Relaxed crystal structures

Ba7La16Cu4Pt4VO40 (C2), relaxed in r2SCAN+U:
{"group": "C2", "cell": {"a": 19.397, "b": 11.796, "c": 13.735, "beta": 134.72}, "sites": [["Ba", "2a", 0, 0, 0], ["Ba", "2a", 0, 0.4985, 0], ["Ba", "2b", 0, 0.5028, 0.5], ["Ba", "4c", 0.2487, 0.5004, 0.5002], ["Ba", "4c", 0.2497, 0.4983, 0.0013], ["La", "4c", 0.0843, 0.7509, 0.7466], ["La", "4c", 0.0865, 0.2522, 0.2477], ["La", "4c", 0.0867, 0.2512, 0.7522], ["La", "4c", 0.0872, 0.7487, 0.251], ["La", "4c", 0.1596, 0.7508, 0.0706], ["La", "4c", 0.1599, 0.755, 0.5736], ["La", "4c", 0.1612, 0.2464, 0.0717], ["La", "4c", 0.1634, 0.2524, 0.5742], ["Cu", "4c", 0.0003, 0.5003, 0.2494], ["Cu", "4c", 0.0001, 0.9987, 0.741], ["Pt", "4c", 0.2449, 0.9989, 0.7449], ["Pt", "4c", 0.2492, 0.9998, 0.248], ["V", "2b", 0, 0.0907, 0.5], ["O", "2a", 0, 0.2493, 0], ["O", "2a", 0, 0.7537, 0], ["O", "2b", 0, 0.2636, 0.5], ["O", "2b", 0, 0.7424, 0.5], ["O", "4c", 0.0532, 0.1122, 0.4027], ["O", "4c", 0.0595, 0.1212, 0.8759], ["O", "4c", 0.0658, 0.6202, 0.8866], ["O", "4c", 0.0699, 0.3795, 0.3847], ["O", "4c", 0.0702, 0.6193, 0.3893], ["O", "4c", 0.0717, 0.3807, 0.8903], ["O", "4c", 0.0731, 0.8803, 0.8872], ["O", "4c", 0.0786, 0.8748, 0.3865], ["O", "4c", 0.1514, 0.1128, 0.7092], ["O", "4c", 0.172, 0.3824, 0.2403], ["O", "4c", 0.1769, 0.6185, 0.7522], ["O", "4c", 0.1769, 0.8805, 0.251], ["O", "4c", 0.1792, 0.1245, 0.2485], ["O", "4c", 0.1823, 0.3747, 0.7548], ["O", "4c", 0.1843, 0.6256, 0.2536], ["O", "4c", 0.1868, 0.8698, 0.7622], ["O", "4c", 0.2434, 0.2417, 0.4931], ["O", "4c", 0.2479, 0.2364, 0.9926]]}

Ba7La16Cu4CoPt4O40 (P1), relaxed in r2SCAN+U:
{"group": "P1", "cell": {"a": 11.391, "b": 11.357, "c": 11.441, "alpha": 74.22, "beta": 105.51, "gamma": 62.43}, "sites": [["Co", "1a", 0.87, 0.2977, 0.7229], ["Ba", "1a", 0.2549, 0.0027, 0.253], ["Ba", "1a", 0.5, 0.2499, 0.2476], ["Ba", "1a", 0.7482, -0.0047, 0.7516], ["Ba", "1a", 0.0006, 0.7507, 0.2483], ["Ba", "1a", 0.2417, 0.5045, 0.7477], ["Ba", "1a", 0.4982, 0.7569, 0.753], ["Ba", "1a", 0.7507, 0.5002, 0.248], ["La", "1a", 0.6633, 0.1633, 0.0012], ["La", "1a", 0.3324, 0.8423, -0.0024], ["La", "1a", 0.4022, 0.0959, 0.8226], ["La", "1a", 0.5924, 0.9079, 0.1776], ["La", "1a", 0.1607, 0.166, 0.5039], ["La", "1a", 0.8363, 0.8384, 0.499], ["La", "1a", 0.9131, 0.0883, 0.3217], ["La", "1a", 0.0871, 0.9163, 0.6783], ["La", "1a", 0.6681, 0.6631, 0.5003], ["La", "1a", 0.3359, 0.3347, 0.4971], ["La", "1a", 0.4108, 0.5898, 0.3207], ["La", "1a", 0.563, 0.423, 0.6736], ["La", "1a", 0.1635, 0.6645, -0.0012], ["La", "1a", 0.8426, 0.3322, 0.0019], ["La", "1a", 0.9215, 0.5797, 0.823], ["La", "1a", 0.0872, 0.4122, 0.1773], ["Cu", "1a", 0.0028, 0.0017, -0.0033], ["Cu", "1a", 0.5014, -0.0025, 0.5027], ["Cu", "1a", 0.0029, 0.4997, 0.5015], ["Cu", "1a", 0.5002, 0.5012, 0.0001], ["Pt", "1a", 0.2547, 0.247, 0.0055], ["Pt", "1a", 0.7537, 0.2457, 0.5051], ["Pt", "1a", 0.251, 0.7519, 0.4999], ["Pt", "1a", 0.7503, 0.7487, -0.0001], ["O", "1a", 0.2617, -0.0081, 0.7522], ["O", "1a", 0.5098, 0.7353, 0.2603], ["O", "1a", 0.4536, 0.0524, 0.6404], ["O", "1a", 0.5525, 0.9462, 0.3644], ["O", "1a", 0.8106, 0.6845, 0.3634], ["O", "1a", 0.1996, 0.3189, 0.6332], ["O", "1a", 0.7003, 0.9434, -0.0005], ["O", "1a", 0.317, 0.045, 0.0195], ["O", "1a", 0.5587, 0.7961, 0.0047], ["O", "1a", 0.4435, 0.2029, -0.0036], ["O", "1a", 0.7505, -0.0019, 0.2469], ["O", "1a", -0.0038, 0.7565, 0.7471], ["O", "1a", 0.9432, 0.0546, 0.1292], ["O", "1a", 0.0532, 0.9417, 0.8654], ["O", "1a", 0.3105, 0.6892, 0.8624], ["O", "1a", 0.6872, 0.3097, 0.1374], ["O", "1a", 0.2056, 0.9435, 0.5021], ["O", "1a", 0.787, 0.0641, 0.4895], ["O", "1a", 0.0553, 0.8069, 0.4974], ["O", "1a", 0.9427, 0.1919, 0.4937], ["O", "1a", 0.2501, 0.4991, 0.249], ["O", "1a", 0.5032, 0.2529, 0.7525], ["O", "1a", 0.4483, 0.5506, 0.1376], ["O", "1a", 0.5566, 0.4526, 0.8638], ["O", "1a", 0.8195, 0.1966, 0.8507], ["O", "1a", 0.1898, 0.8123, 0.1388], ["O", "1a", 0.7252, 0.4257, 0.5254], ["O", "1a", 0.2937, 0.5604, 0.4946], ["O", "1a", 0.557, 0.305, 0.5037], ["O", "1a", 0.45, 0.6941, 0.506], ["O", "1a", 0.7774, 0.4756, 0.7522], ["O", "1a", -0.0025, 0.25, 0.2504], ["O", "1a", 0.9574, 0.5646, 0.634], ["O", "1a", 0.0479, 0.4469, 0.3619], ["O", "1a", 0.3111, 0.1865, 0.3651], ["O", "1a", 0.6887, 0.8041, 0.6404], ["O", "1a", 0.1981, 0.4473, -0.0065], ["O", "1a", 0.798, 0.557, -0.0061], ["O", "1a", 0.068, 0.2939, 0.0196], ["O", "1a", 0.9429, 0.7001, -0.0025]]}

Ba7La16Cu4Pt4VO40 (P1), relaxed in HSE06:
{"group": "P1", "cell": {"a": 11.359, "b": 11.331, "c": 11.501, "alpha": 74.21, "beta": 105.95, "gamma": 62.6}, "sites": [["V", "1a", 0.9002, 0.3457, 0.7564], ["Ba", "1a", 0.2551, -0.0033, 0.2509], ["Ba", "1a", 0.5023, 0.2494, 0.2488], ["Ba", "1a", 0.7462, 0, 0.75], ["Ba", "1a", 0.0002, 0.7455, 0.2522], ["Ba", "1a", 0.2467, 0.5049, 0.7475], ["Ba", "1a", 0.4938, 0.7567, 0.7498], ["Ba", "1a", 0.7598, 0.4961, 0.2531], ["La", "1a", 0.659, 0.1617, 0.0053], ["La", "1a", 0.3371, 0.8365, -0.0024], ["La", "1a", 0.4043, 0.0926, 0.8214], ["La", "1a", 0.5933, 0.9056, 0.1812], ["La", "1a", 0.164, 0.1667, 0.4998], ["La", "1a", 0.8344, 0.8457, 0.4962], ["La", "1a", 0.9174, 0.0845, 0.3217], ["La", "1a", 0.0865, 0.9214, 0.6774], ["La", "1a", 0.6656, 0.6639, 0.4999], ["La", "1a", 0.3375, 0.3362, 0.4983], ["La", "1a", 0.4085, 0.5892, 0.3185], ["La", "1a", 0.5788, 0.4153, 0.6772], ["La", "1a", 0.1628, 0.6632, -0.0028], ["La", "1a", 0.8329, 0.3358, 0.0059], ["La", "1a", 0.9076, 0.5949, 0.8267], ["La", "1a", 0.0939, 0.4073, 0.1771], ["Cu", "1a", 0.0039, 0.0077, -0.0087], ["Cu", "1a", 0.5015, -0.0001, 0.4991], ["Cu", "1a", 0.0124, 0.5014, 0.5106], ["Cu", "1a", 0.4988, 0.4995, 0.0011], ["Pt", "1a", 0.2431, 0.2487, -0.0076], ["Pt", "1a", 0.7598, 0.2487, 0.5097], ["Pt", "1a", 0.2516, 0.7518, 0.4979], ["Pt", "1a", 0.7519, 0.7478, 0.0034], ["O", "1a", 0.2602, -0.0071, 0.7511], ["O", "1a", 0.5276, 0.7197, 0.2634], ["O", "1a", 0.4521, 0.05, 0.6386], ["O", "1a", 0.5477, 0.9474, 0.3599], ["O", "1a", 0.8231, 0.6919, 0.3829], ["O", "1a", 0.2129, 0.3217, 0.6356], ["O", "1a", 0.6938, 0.9411, 0.0073], ["O", "1a", 0.3192, 0.0422, 0.0129], ["O", "1a", 0.5629, 0.7872, 0.0071], ["O", "1a", 0.4422, 0.2004, 0.0098], ["O", "1a", 0.75, 0.0011, 0.2506], ["O", "1a", -0.0001, 0.7433, 0.7411], ["O", "1a", 0.9334, 0.0538, 0.1219], ["O", "1a", 0.0476, 0.9327, 0.8644], ["O", "1a", 0.3111, 0.6909, 0.8608], ["O", "1a", 0.6926, 0.3132, 0.1411], ["O", "1a", 0.2106, 0.9416, 0.5024], ["O", "1a", 0.7847, 0.0737, 0.4812], ["O", "1a", 0.0582, 0.8105, 0.5031], ["O", "1a", 0.9444, 0.1944, 0.4867], ["O", "1a", 0.2478, 0.5044, 0.2483], ["O", "1a", 0.5261, 0.234, 0.7616], ["O", "1a", 0.442, 0.5491, 0.1343], ["O", "1a", 0.5491, 0.4402, 0.8686], ["O", "1a", 0.8438, 0.2152, 0.8498], ["O", "1a", 0.196, 0.8187, 0.1361], ["O", "1a", 0.7492, 0.4063, 0.5668], ["O", "1a", 0.2971, 0.5585, 0.4977], ["O", "1a", 0.5623, 0.3078, 0.5083], ["O", "1a", 0.4429, 0.6955, 0.4894], ["O", "1a", 0.7297, 0.512, 0.755], ["O", "1a", 0.0166, 0.2319, 0.2405], ["O", "1a", 0.9325, 0.492, 0.6773], ["O", "1a", 0.05, 0.4322, 0.3491], ["O", "1a", 0.3189, 0.1893, 0.3639], ["O", "1a", 0.6914, 0.8128, 0.6322], ["O", "1a", 0.1874, 0.4462, -0.0083], ["O", "1a", 0.8117, 0.5511, 0.0049], ["O", "1a", 0.0326, 0.3057, -0.0482], ["O", "1a", 0.9404, 0.7094, -0.003]]}

Ba7La16Cu4CoPt4O40 (P1), relaxed in HSE06:
{"group": "P1", "cell": {"a": 11.361, "b": 11.336, "c": 11.429, "alpha": 74.19, "beta": 105.52, "gamma": 62.53}, "sites": [["Co", "1a", 0.87, 0.3014, 0.7256], ["Ba", "1a", 0.2548, 0.0044, 0.2526], ["Ba", "1a", 0.5011, 0.2504, 0.2478], ["Ba", "1a", 0.7478, -0.006, 0.7515], ["Ba", "1a", 0.0006, 0.7522, 0.2476], ["Ba", "1a", 0.2405, 0.5039, 0.7471], ["Ba", "1a", 0.4971, 0.7569, 0.7534], ["Ba", "1a", 0.7512, 0.5012, 0.248], ["La", "1a", 0.6627, 0.163, 0.0013], ["La", "1a", 0.3332, 0.8418, -0.0019], ["La", "1a", 0.4029, 0.0955, 0.8221], ["La", "1a", 0.5926, 0.9074, 0.178], ["La", "1a", 0.1606, 0.1648, 0.5037], ["La", "1a", 0.8363, 0.8386, 0.4987], ["La", "1a", 0.9123, 0.0885, 0.3215], ["La", "1a", 0.0877, 0.9153, 0.6792], ["La", "1a", 0.6675, 0.6628, 0.5], ["La", "1a", 0.3358, 0.3347, 0.4969], ["La", "1a", 0.4095, 0.5902, 0.3199], ["La", "1a", 0.5638, 0.4218, 0.6738], ["La", "1a", 0.1634, 0.6642, -0.0016], ["La", "1a", 0.8426, 0.3324, 0.0028], ["La", "1a", 0.9209, 0.5809, 0.8226], ["La", "1a", 0.0873, 0.4119, 0.1778], ["Cu", "1a", 0.0034, 0.0014, -0.0034], ["Cu", "1a", 0.5014, -0.0027, 0.5025], ["Cu", "1a", 0.003, 0.499, 0.5019], ["Cu", "1a", 0.5, 0.5007, -0.0002], ["Pt", "1a", 0.2547, 0.2467, 0.0055], ["Pt", "1a", 0.7535, 0.2457, 0.5043], ["Pt", "1a", 0.2512, 0.7514, 0.4999], ["Pt", "1a", 0.7505, 0.7484, 0.0001], ["O", "1a", 0.2641, -0.0095, 0.753], ["O", "1a", 0.5106, 0.7326, 0.2612], ["O", "1a", 0.4547, 0.0531, 0.6399], ["O", "1a", 0.5519, 0.9445, 0.3648], ["O", "1a", 0.81, 0.6832, 0.3644], ["O", "1a", 0.2006, 0.3186, 0.633], ["O", "1a", 0.6989, 0.9436, -0.0016], ["O", "1a", 0.3188, 0.0438, 0.0213], ["O", "1a", 0.5599, 0.7953, 0.0066], ["O", "1a", 0.4423, 0.2025, -0.0058], ["O", "1a", 0.7496, -0.003, 0.2461], ["O", "1a", -0.0043, 0.7581, 0.7462], ["O", "1a", 0.9415, 0.0549, 0.128], ["O", "1a", 0.0556, 0.9396, 0.867], ["O", "1a", 0.3115, 0.6891, 0.8627], ["O", "1a", 0.6858, 0.3085, 0.1368], ["O", "1a", 0.2072, 0.942, 0.5027], ["O", "1a", 0.7838, 0.066, 0.4862], ["O", "1a", 0.0546, 0.8093, 0.4963], ["O", "1a", 0.9444, 0.1872, 0.4954], ["O", "1a", 0.2484, 0.4988, 0.2485], ["O", "1a", 0.5051, 0.2522, 0.7524], ["O", "1a", 0.4465, 0.5503, 0.1367], ["O", "1a", 0.5582, 0.4516, 0.8644], ["O", "1a", 0.8222, 0.1974, 0.8515], ["O", "1a", 0.1889, 0.8115, 0.1387], ["O", "1a", 0.7291, 0.4225, 0.529], ["O", "1a", 0.2939, 0.5602, 0.4947], ["O", "1a", 0.5555, 0.3088, 0.5013], ["O", "1a", 0.4508, 0.6907, 0.5068], ["O", "1a", 0.778, 0.4779, 0.7533], ["O", "1a", -0.0031, 0.2487, 0.2508], ["O", "1a", 0.9585, 0.5654, 0.6339], ["O", "1a", 0.0473, 0.4446, 0.3629], ["O", "1a", 0.3104, 0.1857, 0.3658], ["O", "1a", 0.6891, 0.8049, 0.6394], ["O", "1a", 0.1962, 0.4479, -0.0089], ["O", "1a", 0.7997, 0.556, -0.0037], ["O", "1a", 0.0688, 0.2939, 0.0215], ["O", "1a", 0.9422, 0.6998, -0.0039]]}

Ba7La16Cu4MgPt4O40 (P1), relaxed in r2SCAN+U:
{"group": "P1", "cell": {"a": 11.451, "b": 11.323, "c": 11.487, "alpha": 74.09, "beta": 105.6, "gamma": 62.19}, "sites": [["Mg", "1a", 0.8985, 0.2528, 0.7467], ["Ba", "1a", 0.2607, 0.0011, 0.2577], ["Ba", "1a", 0.5018, 0.2499, 0.2469], ["Ba", "1a", 0.7404, -0.0034, 0.7512], ["Ba", "1a", 0.0016, 0.7523, 0.2468], ["Ba", "1a", 0.2453, 0.5043, 0.7471], ["Ba", "1a", 0.4986, 0.7575, 0.753], ["Ba", "1a", 0.7514, 0.4983, 0.2479], ["La", "1a", 0.6638, 0.1639, 0.001], ["La", "1a", 0.3324, 0.8461, -0.0039], ["La", "1a", 0.4058, 0.0956, 0.8238], ["La", "1a", 0.5956, 0.9049, 0.1809], ["La", "1a", 0.1613, 0.1672, 0.5046], ["La", "1a", 0.8371, 0.8383, 0.4993], ["La", "1a", 0.9147, 0.0871, 0.3223], ["La", "1a", 0.085, 0.9236, 0.6765], ["La", "1a", 0.6757, 0.6507, 0.5073], ["La", "1a", 0.3367, 0.3348, 0.4967], ["La", "1a", 0.4115, 0.5879, 0.3195], ["La", "1a", 0.5667, 0.4223, 0.6744], ["La", "1a", 0.1631, 0.6628, -0.0009], ["La", "1a", 0.8431, 0.3317, 0.0028], ["La", "1a", 0.9235, 0.5731, 0.8251], ["La", "1a", 0.087, 0.4121, 0.1785], ["Cu", "1a", 0, 0.0088, -0.005], ["Cu", "1a", 0.5043, -0.0057, 0.5039], ["Cu", "1a", 0.0058, 0.499, 0.5035], ["Cu", "1a", 0.4986, 0.5042, -0.001], ["Pt", "1a", 0.2571, 0.2468, 0.0075], ["Pt", "1a", 0.7505, 0.2458, 0.5009], ["Pt", "1a", 0.2525, 0.7518, 0.5004], ["Pt", "1a", 0.7512, 0.7478, 0.0009], ["O", "1a", 0.2711, -0.0085, 0.7513], ["O", "1a", 0.5108, 0.7296, 0.2649], ["O", "1a", 0.4602, 0.052, 0.6414], ["O", "1a", 0.5559, 0.9438, 0.3664], ["O", "1a", 0.809, 0.6769, 0.3688], ["O", "1a", 0.2012, 0.318, 0.6333], ["O", "1a", 0.6985, 0.9445, -0.0018], ["O", "1a", 0.3226, 0.0433, 0.0239], ["O", "1a", 0.5626, 0.7923, 0.0099], ["O", "1a", 0.4427, 0.2057, -0.0051], ["O", "1a", 0.755, -0.0097, 0.2466], ["O", "1a", -0.0099, 0.7778, 0.7483], ["O", "1a", 0.9489, 0.0483, 0.1351], ["O", "1a", 0.0468, 1.0135, 0.8427], ["O", "1a", 0.3043, 0.6967, 0.8645], ["O", "1a", 0.6869, 0.3094, 0.135], ["O", "1a", 0.205, 0.9426, 0.5074], ["O", "1a", 0.7831, 0.07, 0.472], ["O", "1a", 0.0587, 0.804, 0.5002], ["O", "1a", 0.9411, 0.1968, 0.4944], ["O", "1a", 0.2507, 0.4971, 0.2459], ["O", "1a", 0.4968, 0.259, 0.75], ["O", "1a", 0.4481, 0.5478, 0.1379], ["O", "1a", 0.5541, 0.4618, 0.8611], ["O", "1a", 0.8033, 0.1929, 0.8573], ["O", "1a", 0.1849, 0.8114, 0.1245], ["O", "1a", 0.728, 0.4107, 0.5463], ["O", "1a", 0.295, 0.5629, 0.488], ["O", "1a", 0.5565, 0.3004, 0.5009], ["O", "1a", 0.4524, 0.695, 0.5092], ["O", "1a", 0.8012, 0.4539, 0.7646], ["O", "1a", -0.0037, 0.2512, 0.2521], ["O", "1a", 0.9666, 0.5657, 0.6381], ["O", "1a", 0.05, 0.4489, 0.3622], ["O", "1a", 0.31, 0.1821, 0.3671], ["O", "1a", 0.6918, 0.7981, 0.6422], ["O", "1a", 0.1963, 0.4507, -0.0103], ["O", "1a", 0.7997, 0.556, -0.0063], ["O", "1a", 0.0751, 0.2879, 0.0287], ["O", "1a", 0.9418, 0.7015, -0.0033]]}

Ba7La16Cu4Pt4SnO40 (P1), relaxed in r2SCAN+U:
{"group": "P1", "cell": {"a": 11.371, "b": 11.38, "c": 11.455, "alpha": 74.17, "beta": 105.47, "gamma": 62.46}, "sites": [["Sn", "1a", 0.9257, 0.2851, 0.7411], ["Ba", "1a", 0.2531, 0.0033, 0.2522], ["Ba", "1a", 0.5007, 0.2493, 0.2486], ["Ba", "1a", 0.7475, -0.0044, 0.7514], ["Ba", "1a", 0.0007, 0.7509, 0.2487], ["Ba", "1a", 0.2437, 0.504, 0.7475], ["Ba", "1a", 0.4976, 0.7561, 0.7526], ["Ba", "1a", 0.7507, 0.5, 0.2494], ["La", "1a", 0.6627, 0.1636, 0.0009], ["La", "1a", 0.333, 0.8416, -0.0017], ["La", "1a", 0.4021, 0.0955, 0.8225], ["La", "1a", 0.5923, 0.9086, 0.1775], ["La", "1a", 0.1608, 0.1652, 0.5042], ["La", "1a", 0.8366, 0.8378, 0.4993], ["La", "1a", 0.9129, 0.0871, 0.3227], ["La", "1a", 0.087, 0.9158, 0.679], ["La", "1a", 0.665, 0.6665, 0.4984], ["La", "1a", 0.3364, 0.335, 0.4984], ["La", "1a", 0.4109, 0.589, 0.3218], ["La", "1a", 0.5721, 0.4189, 0.6744], ["La", "1a", 0.1649, 0.663, 0], ["La", "1a", 0.8403, 0.3342, 0.0058], ["La", "1a", 0.9198, 0.5843, 0.8238], ["La", "1a", 0.0878, 0.4117, 0.1783], ["Cu", "1a", 0.0034, 0.0003, -0.0023], ["Cu", "1a", 0.5005, -0.0014, 0.5024], ["Cu", "1a", 0.0029, 0.4994, 0.5023], ["Cu", "1a", 0.5001, 0.501, -0.0001], ["Pt", "1a", 0.2539, 0.247, 0.0055], ["Pt", "1a", 0.7518, 0.2463, 0.5027], ["Pt", "1a", 0.2515, 0.7513, 0.5004], ["Pt", "1a", 0.7502, 0.7491, 0.0008], ["O", "1a", 0.2653, -0.0125, 0.753], ["O", "1a", 0.5104, 0.7342, 0.2614], ["O", "1a", 0.453, 0.0533, 0.6402], ["O", "1a", 0.5513, 0.9462, 0.3643], ["O", "1a", 0.8108, 0.6848, 0.3638], ["O", "1a", 0.2013, 0.3199, 0.6341], ["O", "1a", 0.7003, 0.9436, -0.0002], ["O", "1a", 0.3176, 0.0443, 0.0206], ["O", "1a", 0.5592, 0.7958, 0.007], ["O", "1a", 0.4428, 0.2032, -0.0042], ["O", "1a", 0.7498, -0.0018, 0.2467], ["O", "1a", -0.0036, 0.7556, 0.7462], ["O", "1a", 0.9424, 0.0552, 0.1288], ["O", "1a", 0.0527, 0.9355, 0.8681], ["O", "1a", 0.3107, 0.6884, 0.8623], ["O", "1a", 0.6868, 0.3097, 0.1376], ["O", "1a", 0.2047, 0.9437, 0.5012], ["O", "1a", 0.787, 0.064, 0.4874], ["O", "1a", 0.0554, 0.8059, 0.4977], ["O", "1a", 0.9418, 0.1917, 0.4914], ["O", "1a", 0.2489, 0.5, 0.2494], ["O", "1a", 0.5087, 0.2496, 0.7539], ["O", "1a", 0.448, 0.5515, 0.1373], ["O", "1a", 0.5578, 0.4513, 0.864], ["O", "1a", 0.8251, 0.1998, 0.8502], ["O", "1a", 0.1903, 0.812, 0.1404], ["O", "1a", 0.7217, 0.4241, 0.5312], ["O", "1a", 0.2964, 0.5591, 0.4968], ["O", "1a", 0.5562, 0.3038, 0.5024], ["O", "1a", 0.4505, 0.6941, 0.5072], ["O", "1a", 0.7754, 0.4802, 0.753], ["O", "1a", -0.002, 0.2496, 0.2504], ["O", "1a", 0.955, 0.5636, 0.6346], ["O", "1a", 0.0473, 0.4456, 0.363], ["O", "1a", 0.3106, 0.187, 0.3651], ["O", "1a", 0.688, 0.8064, 0.6399], ["O", "1a", 0.1976, 0.4466, -0.0059], ["O", "1a", 0.7978, 0.5575, -0.0035], ["O", "1a", 0.0652, 0.295, 0.0171], ["O", "1a", 0.9426, 0.7003, -0.0029]]}

Ba7CaLa16Cu4Pt4O40 (P1), relaxed in r2SCAN+U:
{"group": "P1", "cell": {"a": 11.372, "b": 11.335, "c": 11.405, "alpha": 74.31, "beta": 105.5, "gamma": 62.52}, "sites": [["Ca", "1a", 0.9441, 0.2503, 0.7399], ["Ba", "1a", 0.2541, 0.0007, 0.2535], ["Ba", "1a", 0.4996, 0.25, 0.2482], ["Ba", "1a", 0.7456, -0.0034, 0.75], ["Ba", "1a", 0.0005, 0.7508, 0.2488], ["Ba", "1a", 0.2465, 0.5008, 0.7482], ["Ba", "1a", 0.4996, 0.7538, 0.7524], ["Ba", "1a", 0.7505, 0.5008, 0.2496], ["La", "1a", 0.6635, 0.1634, -0.0001], ["La", "1a", 0.3345, 0.8394, -0.0011], ["La", "1a", 0.4059, 0.0927, 0.8236], ["La", "1a", 0.5907, 0.9087, 0.1783], ["La", "1a", 0.1623, 0.1652, 0.5044], ["La", "1a", 0.8363, 0.8365, 0.4994], ["La", "1a", 0.9115, 0.0882, 0.3227], ["La", "1a", 0.0892, 0.9125, 0.6772], ["La", "1a", 0.6684, 0.6595, 0.5033], ["La", "1a", 0.3361, 0.3355, 0.4984], ["La", "1a", 0.4114, 0.5882, 0.322], ["La", "1a", 0.58, 0.416, 0.676], ["La", "1a", 0.1628, 0.6642, -0.0009], ["La", "1a", 0.839, 0.3339, 0.001], ["La", "1a", 0.9177, 0.5805, 0.8237], ["La", "1a", 0.0875, 0.4114, 0.1779], ["Cu", "1a", 0.0013, 0.0024, -0.0012], ["Cu", "1a", 0.5009, -0.0021, 0.5017], ["Cu", "1a", 0.002, 0.4991, 0.5016], ["Cu", "1a", 0.5001, 0.5006, 0.0002], ["Pt", "1a", 0.2521, 0.2479, 0.0029], ["Pt", "1a", 0.7505, 0.2472, 0.5025], ["Pt", "1a", 0.2511, 0.7505, 0.5008], ["Pt", "1a", 0.7506, 0.7488, 0.0006], ["O", "1a", 0.262, -0.006, 0.753], ["O", "1a", 0.5033, 0.7413, 0.2571], ["O", "1a", 0.4533, 0.0522, 0.6395], ["O", "1a", 0.552, 0.947, 0.364], ["O", "1a", 0.8093, 0.6837, 0.3636], ["O", "1a", 0.1962, 0.3162, 0.6358], ["O", "1a", 0.6988, 0.9445, -0.0017], ["O", "1a", 0.3104, 0.0488, 0.0125], ["O", "1a", 0.5598, 0.7945, 0.0061], ["O", "1a", 0.4421, 0.204, -0.0041], ["O", "1a", 0.7501, -0.003, 0.2476], ["O", "1a", -0.0031, 0.7589, 0.749], ["O", "1a", 0.9466, 0.0507, 0.1358], ["O", "1a", 0.0525, 0.967, 0.8565], ["O", "1a", 0.3105, 0.6896, 0.8634], ["O", "1a", 0.6865, 0.3091, 0.1375], ["O", "1a", 0.2009, 0.944, 0.5029], ["O", "1a", 0.794, 0.0604, 0.49], ["O", "1a", 0.0554, 0.802, 0.4968], ["O", "1a", 0.949, 0.1952, 0.5153], ["O", "1a", 0.2477, 0.4994, 0.2473], ["O", "1a", 0.5033, 0.2524, 0.7501], ["O", "1a", 0.448, 0.549, 0.1383], ["O", "1a", 0.5555, 0.4536, 0.8625], ["O", "1a", 0.8157, 0.1927, 0.8573], ["O", "1a", 0.1863, 0.8098, 0.135], ["O", "1a", 0.7118, 0.4313, 0.5189], ["O", "1a", 0.2987, 0.5582, 0.496], ["O", "1a", 0.5529, 0.3017, 0.4938], ["O", "1a", 0.4494, 0.6965, 0.5084], ["O", "1a", 0.7752, 0.4785, 0.754], ["O", "1a", -0.0052, 0.2509, 0.2542], ["O", "1a", 0.9565, 0.5592, 0.6364], ["O", "1a", 0.0492, 0.4479, 0.3624], ["O", "1a", 0.3092, 0.1854, 0.3639], ["O", "1a", 0.6896, 0.8065, 0.6402], ["O", "1a", 0.1966, 0.4471, -0.0054], ["O", "1a", 0.8003, 0.5553, -0.0021], ["O", "1a", 0.0651, 0.2906, 0.0148], ["O", "1a", 0.9424, 0.7021, -0.0025]]}
